Relaxed structures from a DFT study of the hcp Ru(0001) / Al-terminated Cmmm Al2Ti(001) junction

They can include metastable forms and reference structures, such as a clean host or a free molecule. Learned potentials proposed many of the starting structures, and made any amorphous part.

One of the parted halves (Al44Ti16), relaxed in r2SCAN with the first 24 atoms held:
60
Lattice="7.9701 0 0 -3.985 11.8922 0 0 0 33" pbc="T T F"
Ti 1.243 0.227 23.197
Ti 5.228 0.227 23.197
Al 3.236 2.088 23.197
Al 7.221 2.088 23.197
Ti 1.243 3.949 23.197
Ti 5.228 3.949 23.197
Ti -0.749 6.173 23.197
Ti 3.236 6.173 23.197
Al 1.243 8.034 23.197
Al 5.228 8.034 23.197
Ti -0.749 9.895 23.197
Ti 3.236 9.895 23.197
Al 3.236 0.035 25.191
Al 7.221 0.035 25.191
Al 1.243 2.088 25.191
Al 5.228 2.088 25.191
Al -0.749 4.14 25.191
Al 3.236 4.14 25.191
Al 1.243 5.981 25.191
Al 5.228 5.981 25.191
Al -0.749 8.034 25.191
Al 3.236 8.034 25.191
Al -2.742 10.086 25.191
Al 1.243 10.086 25.191
Al 1.244 2.087 17.163
Al 5.229 2.088 17.163
Al -0.75 8.034 17.163
Al 3.237 8.034 17.163
Al 3.238 0.132 17.325
Al 7.222 0.132 17.325
Al -0.75 4.043 17.325
Al 3.234 4.043 17.325
Al 1.245 6.078 17.325
Al 5.23 6.078 17.325
Al -2.743 9.989 17.325
Al 1.242 9.989 17.325
Ti 1.243 0.226 19.219
Ti 5.228 0.226 19.22
Al 3.236 2.088 19.23
Al 7.221 2.087 19.23
Ti 1.244 3.949 19.22
Ti 5.229 3.95 19.219
Ti -0.75 6.172 19.22
Ti 3.235 6.172 19.219
Al 1.243 8.034 19.23
Al 5.228 8.034 19.23
Ti -0.749 9.895 19.22
Ti 3.236 9.895 19.219
Al 3.233 0.031 21.212
Al 7.218 0.031 21.212
Al 1.243 2.087 21.209
Al 5.228 2.088 21.209
Al -0.746 4.144 21.212
Al 3.239 4.144 21.212
Al 1.24 5.977 21.212
Al 5.225 5.977 21.212
Al -0.749 8.034 21.209
Al 3.236 8.034 21.209
Al -2.739 10.09 21.212
Al 1.246 10.09 21.212
